Relaxed structures: Cmcm TiSi2(010) on Pnma GeS(001)

3 cells of TiSi2(010) on 1 of GeS(001), with [001] along [010]; the film is strained by +1.1% and −0.5% in the plane and +0.0% along its normal. The learned potential PET-MAD placed the film on the substrate, for up to three pairs of terminations. DFT then relaxed up to 6 Å on each side of the interface, with the rest of the substrate held and the rest of the film rigid, and the same atoms of each slab alone.

The interface (20 Ge, 20 S, 24 Si and 12 Ti atoms), relaxed in r2SCAN+rVV10:
76
Lattice="3.6021 0 0 0 10.5188 0 0 0 48" pbc="T T F"
Ge 2.708 0.469 6.624
S 0.908 1.477 7.894
S 2.705 8.924 7.908
Ge 0.899 3.919 8.383
Ge 0.903 9.251 9.503
S 2.7 3.632 9.961
S 0.902 6.888 10.086
Ge 2.708 1.262 10.691
Ge 2.705 6.58 11.679
S 0.909 1.608 12.277
S 2.702 8.924 12.386
Ge 0.9 3.96 12.935
Ge 0.9 9.219 13.981
S 2.702 3.664 14.53
S 0.9 6.854 14.591
Ge 2.702 1.299 15.139
Ge 2.702 6.559 16.186
S 0.9 1.595 16.734
S 2.702 8.924 16.795
Ge 0.9 3.96 17.344
Ge 0.9 9.219 18.39
S 2.702 3.664 18.939
S 0.9 6.854 19
Ge 2.702 1.299 19.549
Ge 2.702 6.559 20.595
S 0.9 1.595 21.144
S 2.702 8.924 21.204
Ge 0.9 3.96 21.753
Ge 0.9 9.219 22.8
S 2.701 3.674 23.341
S 0.898 6.865 23.47
Ge 2.7 1.316 23.939
Ge 2.698 6.376 25.04
S 0.898 1.572 25.502
S 2.697 8.744 25.936
Ge 0.897 3.863 26.26
Ge 0.895 8.616 27.483
Ge 2.697 3.4 28.008
S 0.892 6.301 27.954
S 2.695 1.051 28.223
Ti 0.894 4.469 29.815
Ti 0.893 0.943 29.923
Ti 0.893 7.84 29.955
Si 2.694 9.582 30.429
Si 2.694 6.178 30.526
Si 2.694 2.722 30.599
Si 0.893 9.643 32.024
Si 0.893 2.674 32.144
Si 0.893 6.152 32.081
Ti 2.693 0.894 32.67
Ti 2.694 4.402 32.693
Ti 2.694 7.916 32.688
Si 0.892 0.898 34.651
Si 2.693 2.65 34.689
Si 0.892 4.403 34.672
Si 2.693 6.159 34.686
Si 0.892 7.915 34.657
Si 2.693 9.666 34.673
Ti 0.892 2.651 36.631
Ti 0.892 6.158 36.631
Ti 0.892 9.664 36.631
Si 2.693 0.898 37.252
Si 2.693 4.404 37.252
Si 2.693 7.911 37.252
Si 0.889 0.897 38.854
Si 0.889 4.403 38.854
Si 0.889 7.91 38.854
Ti 2.691 2.649 39.35
Ti 2.691 6.155 39.35
Ti 2.691 9.662 39.35
Si 2.691 0.9 41.38
Si 0.888 2.649 41.357
Si 2.691 4.406 41.38
Si 0.888 6.155 41.357
Si 2.691 7.912 41.38
Si 0.888 9.662 41.357

The strained slab of Cmcm TiSi2(010) alone (24 Si and 12 Ti atoms), relaxed in r2SCAN+rVV10:
36
Lattice="3.6021 0 0 0 10.5188 0 0 0 25.6" pbc="T T F"
Ti 0.89 0.898 7.114
Ti 0.89 4.404 7.114
Ti 0.89 7.91 7.113
Si 2.691 2.651 7.292
Si 2.691 6.157 7.291
Si 2.691 9.663 7.292
Si 0.89 2.651 9.032
Si 0.89 6.157 9.031
Si 0.89 9.663 9.031
Ti 2.691 0.898 9.726
Ti 2.691 4.404 9.726
Ti 2.691 7.91 9.726
Si 0.89 0.897 11.688
Si 2.691 2.651 11.721
Si 0.89 4.404 11.688
Si 2.691 6.157 11.72
Si 0.89 7.91 11.688
Si 2.691 9.663 11.72
Ti 0.89 2.651 13.68
Ti 0.89 6.157 13.68
Ti 0.89 9.663 13.68
Si 2.69 0.898 14.301
Si 2.69 4.404 14.301
Si 2.69 7.91 14.301
Si 0.887 0.896 15.903
Si 0.887 4.402 15.903
Si 0.887 7.909 15.903
Ti 2.689 2.648 16.399
Ti 2.689 6.155 16.399
Ti 2.689 9.661 16.399
Si 2.689 0.899 18.429
Si 0.886 2.649 18.406
Si 2.689 4.405 18.429
Si 0.886 6.155 18.406
Si 2.689 7.912 18.429
Si 0.886 9.661 18.406

The interface (20 Ge, 20 S, 24 Si and 12 Ti atoms), relaxed in r2SCAN+rVV10:
76
Lattice="3.6021 0 0 0 10.5188 0 0 0 50.4" pbc="T T F"
Ge 2.708 0.469 7.49
S 0.908 1.477 8.76
S 2.705 8.924 8.774
Ge 0.899 3.919 9.248
Ge 0.903 9.251 10.369
S 2.7 3.632 10.827
S 0.902 6.888 10.952
Ge 2.708 1.262 11.556
Ge 2.705 6.58 12.544
S 0.909 1.608 13.143
S 2.702 8.924 13.252
Ge 0.9 3.96 13.8
Ge 0.9 9.219 14.847
S 2.702 3.664 15.395
S 0.9 6.854 15.456
Ge 2.702 1.299 16.005
Ge 2.702 6.559 17.051
S 0.9 1.595 17.6
S 2.702 8.924 17.661
Ge 0.9 3.96 18.209
Ge 0.9 9.219 19.256
S 2.702 3.664 19.805
S 0.9 6.854 19.865
Ge 2.702 1.299 20.414
Ge 2.702 6.559 21.461
S 0.9 1.595 22.009
S 2.702 8.924 22.07
Ge 0.9 3.96 22.619
Ge 0.9 9.219 23.665
S 2.701 3.608 24.221
S 0.899 6.902 24.18
Ge 2.7 1.218 24.894
Ge 2.699 6.477 25.768
S 0.899 1.353 26.538
S 2.698 8.866 26.747
Ge 0.897 3.647 27.134
S 0.897 6.3 27.832
Ge 0.897 8.565 28.3
S 2.697 3.509 28.842
Ge 2.696 5.751 29.466
Si 0.894 8.666 30.851
Si 0.894 1.536 31.303
Si 0.895 5.128 31.328
Ti 2.695 3.293 31.672
Ti 2.696 6.902 31.709
Ti 2.695 10.351 31.756
Si 2.695 1.582 33.691
Si 0.894 3.331 33.651
Si 2.695 5.102 33.671
Si 0.894 6.878 33.672
Si 2.695 8.639 33.698
Si 0.894 10.366 33.684
Ti 0.894 1.599 35.688
Ti 0.894 5.108 35.66
Ti 0.894 8.614 35.701
Si 2.695 3.354 36.276
Si 2.695 6.861 36.276
Si 2.695 10.367 36.276
Si 0.894 3.352 37.838
Si 0.894 6.859 37.838
Si 0.894 10.365 37.838
Ti 2.696 1.599 38.413
Ti 2.696 5.105 38.413
Ti 2.696 8.611 38.413
Si 0.897 1.598 40.406
Si 2.699 3.354 40.437
Si 0.897 5.104 40.406
Si 2.699 6.86 40.437
Si 0.897 8.61 40.406
Si 2.699 10.366 40.437
Ti 0.896 3.347 42.384
Ti 0.896 6.853 42.384
Ti 0.896 10.359 42.384
Si 2.697 1.593 42.961
Si 2.697 5.099 42.961
Si 2.697 8.605 42.961

The strained slab of Cmcm TiSi2(010) alone (24 Si and 12 Ti atoms), relaxed in r2SCAN+rVV10:
36
Lattice="3.6021 0 0 0 10.5188 0 0 0 25.6" pbc="T T F"
Si 0.89 1.604 6.987
Si 0.89 5.111 6.987
Si 0.89 8.617 6.987
Ti 2.691 3.357 7.462
Ti 2.691 6.864 7.462
Ti 2.691 10.37 7.462
Si 2.691 1.604 9.432
Si 0.89 3.357 9.42
Si 2.691 5.111 9.432
Si 0.89 6.864 9.42
Si 2.691 8.617 9.433
Si 0.89 10.37 9.42
Ti 0.89 1.604 11.417
Ti 0.89 5.111 11.417
Ti 0.89 8.617 11.417
Si 2.691 3.358 12.025
Si 2.691 6.864 12.025
Si 2.691 10.37 12.025
Si 0.89 3.356 13.587
Si 0.89 6.862 13.587
Si 0.89 10.368 13.587
Ti 2.692 1.602 14.163
Ti 2.692 5.109 14.163
Ti 2.692 8.615 14.163
Si 0.893 1.601 16.155
Si 2.694 3.357 16.186
Si 0.893 5.108 16.155
Si 2.694 6.863 16.186
Si 0.893 8.614 16.155
Si 2.694 10.37 16.186
Ti 0.892 3.35 18.133
Ti 0.892 6.856 18.133
Ti 0.892 10.363 18.133
Si 2.693 1.596 18.71
Si 2.693 5.103 18.71
Si 2.693 8.609 18.71
